Relaxed structures: Pnnm Pd2B(101) on P63/mmc Mg(0001)

3 cells of Pd2B(101) on 10 of Mg(0001), with [10-1] along [1-100]; the film is strained by +2.0% and −3.7% in the plane and +1.1% along its normal. The learned potential PET-MAD placed the film on the substrate, for up to three pairs of terminations. DFT then relaxed up to 6 Å on each side of the interface, with the rest of the substrate held and the rest of the film rigid, and the same atoms of each slab alone.

The interface (30 B, 50 Mg and 60 Pd atoms), relaxed in r2SCAN+rVV10:
140
Lattice="0 5.4417 0 -15.7088 0 0 0 0 38.4" pbc="T T F"
Mg -14.138 0.907 7.315
Mg -10.996 0.907 7.315
Mg -7.854 0.907 7.315
Mg -4.713 0.907 7.315
Mg -1.571 0.907 7.315
Mg -12.567 3.628 7.315
Mg -9.425 3.628 7.315
Mg -6.283 3.628 7.315
Mg -3.142 3.628 7.315
Mg 0 3.628 7.315
Mg -12.566 1.813 9.931
Mg -9.424 1.813 9.931
Mg -6.282 1.813 9.931
Mg -3.14 1.813 9.931
Mg 0.001 1.813 9.931
Mg -14.137 4.534 9.931
Mg -10.995 4.534 9.931
Mg -7.853 4.534 9.931
Mg -4.711 4.534 9.931
Mg -1.57 4.534 9.931
Mg -14.138 0.907 12.528
Mg -10.996 0.907 12.528
Mg -7.854 0.907 12.528
Mg -4.713 0.907 12.528
Mg -1.571 0.907 12.528
Mg -12.567 3.628 12.528
Mg -9.425 3.628 12.528
Mg -6.284 3.628 12.528
Mg -3.142 3.628 12.528
Mg 0 3.628 12.528
Mg -12.588 1.784 14.998
Mg -3.157 1.789 15.04
Mg -10.982 4.51 15.045
Mg -1.552 4.506 14.995
Mg -9.443 1.833 15.149
Mg -6.261 1.783 15.114
Mg -7.876 4.5 15.111
Mg -15.651 1.909 15.169
Mg -14.2 4.629 15.167
Mg -4.699 4.557 15.15
Mg -1.556 0.79 17.384
Mg -12.587 3.515 17.384
Mg -11.088 0.718 17.544
Mg -3.05 3.443 17.53
Mg -7.917 0.915 17.596
Mg -6.22 3.644 17.612
Mg -4.55 0.798 18.076
Mg -14.205 1.06 18.054
Mg -9.59 3.504 18.064
Mg -15.651 3.779 18.065
Pd -11.83 2.127 19.546
Pd -2.353 4.851 19.545
Pd -6.615 2.046 19.602
Pd -1.375 2.135 19.554
Pd -7.569 4.766 19.602
Pd -12.808 4.853 19.556
B -0.508 0.297 20.025
B -13.675 3.018 20.026
B -11.009 0.29 20.13
B -3.176 3.01 20.123
B -5.785 0.281 20.185
B -8.396 3.002 20.192
Pd -9.264 1.241 20.788
Pd -14.541 1.298 20.82
Pd -4.028 1.25 20.843
Pd -15.351 4.019 20.824
Pd -10.158 3.97 20.84
Pd -4.917 3.964 20.786
Pd -11.837 0.398 22.103
Pd -6.618 0.358 22.139
Pd -1.36 0.402 22.062
Pd -12.824 3.121 22.062
Pd -7.566 3.078 22.142
Pd -2.348 3.121 22.1
B -13.628 1.338 22.776
B -8.425 1.29 22.777
B -3.136 1.315 22.787
B -11.046 4.033 22.784
B -5.757 4.012 22.775
B -0.558 4.059 22.775
Pd -10.215 2.226 23.456
Pd -4.948 2.224 23.471
Pd -15.432 2.258 23.46
Pd -9.236 4.944 23.471
Pd -3.969 4.949 23.455
Pd -14.463 4.979 23.46
Pd -12.839 1.407 24.725
Pd -7.603 1.407 24.725
Pd -2.367 1.407 24.725
Pd -11.818 4.128 24.723
Pd -6.582 4.128 24.723
Pd -1.346 4.128 24.723
B -11.02 2.33 25.41
B -5.783 2.33 25.41
B -0.547 2.33 25.41
B -13.637 5.048 25.41
B -8.401 5.048 25.41
B -3.164 5.048 25.41
Pd -15.457 0.529 26.096
Pd -10.221 0.529 26.096
Pd -4.985 0.529 26.096
Pd -14.436 3.25 26.096
Pd -9.2 3.25 26.096
Pd -3.964 3.25 26.096
Pd -11.84 2.423 27.348
Pd -6.604 2.423 27.348
Pd -1.367 2.423 27.348
Pd -12.814 5.143 27.349
Pd -7.578 5.143 27.349
Pd -2.341 5.143 27.349
B -11.016 0.645 28.054
B -5.779 0.645 28.054
B -0.543 0.645 28.054
B -13.642 3.364 28.052
B -8.406 3.364 28.052
B -3.17 3.364 28.052
Pd -14.426 1.546 28.682
Pd -9.19 1.546 28.682
Pd -3.953 1.546 28.682
Pd -15.465 4.267 28.682
Pd -10.229 4.267 28.682
Pd -4.993 4.267 28.682
Pd -11.902 0.671 29.996
Pd -6.665 0.671 29.996
Pd -1.429 0.671 29.996
Pd -12.753 3.391 29.997
Pd -7.517 3.391 29.997
Pd -2.281 3.391 29.997
B -13.652 1.69 30.723
B -8.416 1.69 30.723
B -3.18 1.69 30.723
B -11.007 4.414 30.723
B -5.77 4.414 30.723
B -0.534 4.414 30.723
Pd -15.5 2.543 31.106
Pd -10.264 2.543 31.106
Pd -5.027 2.543 31.106
Pd -14.393 5.263 31.106
Pd -9.157 5.263 31.106
Pd -3.921 5.263 31.106

The strained slab of Pnnm Pd2B(101) alone (30 B and 60 Pd atoms), relaxed in r2SCAN+rVV10:
90
Lattice="0 5.4417 0 -15.7088 0 0 0 0 25.6" pbc="T T F"
Pd -11.777 2.104 7.077
Pd -6.541 2.104 7.077
Pd -1.304 2.104 7.077
Pd -12.876 4.824 7.077
Pd -7.64 4.824 7.076
Pd -2.404 4.824 7.076
B -11.04 0.232 7.484
B -5.804 0.232 7.484
B -0.568 0.232 7.484
B -13.614 2.952 7.483
B -8.378 2.952 7.483
B -3.141 2.952 7.483
Pd -14.519 1.238 8.198
Pd -9.283 1.238 8.198
Pd -4.046 1.238 8.198
Pd -15.371 3.96 8.197
Pd -10.134 3.96 8.197
Pd -4.898 3.96 8.197
Pd -11.822 0.37 9.497
Pd -6.585 0.37 9.497
Pd -1.349 0.37 9.497
Pd -12.833 3.091 9.497
Pd -7.597 3.091 9.497
Pd -2.361 3.091 9.497
B -13.643 1.284 10.158
B -8.406 1.284 10.158
B -3.17 1.285 10.158
B -11.012 4.005 10.156
B -5.776 4.005 10.156
B -0.539 4.005 10.156
Pd -15.43 2.226 10.86
Pd -10.193 2.226 10.86
Pd -4.957 2.226 10.86
Pd -14.463 4.947 10.86
Pd -9.226 4.947 10.86
Pd -3.99 4.947 10.86
Pd -12.839 1.4 12.116
Pd -7.603 1.4 12.116
Pd -2.366 1.4 12.116
Pd -11.818 4.122 12.113
Pd -6.581 4.122 12.113
Pd -1.345 4.122 12.113
B -11.019 2.323 12.801
B -5.783 2.323 12.801
B -0.546 2.323 12.801
B -13.636 5.041 12.8
B -8.4 5.041 12.8
B -3.164 5.041 12.8
Pd -15.457 0.522 13.487
Pd -10.22 0.522 13.487
Pd -4.984 0.522 13.487
Pd -14.436 3.243 13.487
Pd -9.2 3.243 13.487
Pd -3.963 3.243 13.487
Pd -11.84 2.416 14.738
Pd -6.603 2.416 14.738
Pd -1.367 2.416 14.738
Pd -12.813 5.136 14.739
Pd -7.577 5.136 14.739
Pd -2.341 5.136 14.739
B -11.015 0.638 15.444
B -5.779 0.638 15.444
B -0.542 0.638 15.444
B -13.642 3.357 15.443
B -8.405 3.357 15.443
B -3.169 3.357 15.443
Pd -14.425 1.54 16.073
Pd -9.189 1.54 16.073
Pd -3.953 1.54 16.073
Pd -15.465 4.261 16.073
Pd -10.228 4.261 16.073
Pd -4.992 4.261 16.073
Pd -11.901 0.665 17.387
Pd -6.665 0.665 17.387
Pd -1.429 0.665 17.387
Pd -12.753 3.384 17.388
Pd -7.516 3.384 17.388
Pd -2.28 3.384 17.388
B -13.652 1.683 18.114
B -8.415 1.683 18.114
B -3.179 1.683 18.114
B -11.006 4.407 18.114
B -5.77 4.407 18.114
B -0.533 4.407 18.114
Pd -15.5 2.536 18.497
Pd -10.263 2.536 18.497
Pd -5.027 2.536 18.497
Pd -14.393 5.256 18.497
Pd -9.156 5.256 18.497
Pd -3.92 5.256 18.497
